Hexagonal BaSrPt2Si2 from first principles

This crystal was built from SrAuSi (P-6m2; itself a constructed crystal) by making a 4 + 4 superlattice of Sr and Ba (0001) planes (on the ordered crystal's own axes), then replacing Au by Pt.

How was it computed?
r2SCAN: meta-GGA DFT (VASP), gave the structure
PBEsol: plane-wave DFT (VASP), relaxed for itself
PET-OMAD-S: machine-learned potential, relaxed for itself

Computing times, on virtual CPUs of a shared Intel Xeon server
Method | k-points | One run
r2SCAN (VASP) | 9×9×1 | not given
r2SCAN (GPAW) | 9×9×1 | 93 min on 8 CPUs
PBEsol (VASP) | 9×9×1 | not given
OFR2 (VASP) | 9×9×1 | not given
PET-OMAD-S | n/a | under 1 s on 1 CPU
One run is the wall time to compute the 24-atom cell from scratch, at fixed geometry with those k-points, plus any analysis of its bands, orbitals and charges, which differs between methods.

The density of states is a broadened average over interpolated bands, and can be 20% or more from the value at the Fermi level itself.

Where are the atoms?
data_BaSrPt2Si2
_symmetry_space_group_name_H-M 'P-6m2'
_symmetry_Int_Tables_number 187
_cell_length_a 4.148
_cell_length_b 4.148
_cell_length_c 39.357
_cell_angle_alpha 90
_cell_angle_beta 90
_cell_angle_gamma 120
loop_
_atom_site_label
_atom_site_fract_x
_atom_site_fract_y
_atom_site_fract_z
Si1 0.6667 0.3333 0.1301
Si2 0.6667 0.3333 0
Si3 0.6667 0.3333 0.2607
Si4 0.6667 0.3333 0.3802
Si5 0.6667 0.3333 0.5
Ba1 0 0 0.1952
Ba2 0 0 0.0651
Sr1 0 0 0.3203
Sr2 0 0 0.4401
Pt1 0.3333 0.6667 0.1305
Pt2 0.3333 0.6667 0
Pt3 0.3333 0.6667 0.26
Pt4 0.3333 0.6667 0.3802
Pt5 0.3333 0.6667 0.5

What does the calculation predict?
Property | Method and value
Formation energy (eV/atom) | r2SCAN gives −0.928, PBEsol gives −0.839, PET-OMAD-S gives −0.901
Volume per atom (Å³) | r2SCAN gives 24.44, PBEsol gives 23.78, PET-OMAD-S gives 23.73
Bulk modulus (GPa) | PET-OMAD-S gives 77
Density of states within 0.4 eV of E_F (states/eV per atom) | r2SCAN gives 0.68, PBEsol gives 0.71

It has no band gap in r2SCAN, and the states at the Fermi level are mainly Pt d and Si p.

What is known of its stability?
At 0 K, PET-OMAD-S finds no imaginary vibration at the zone centre.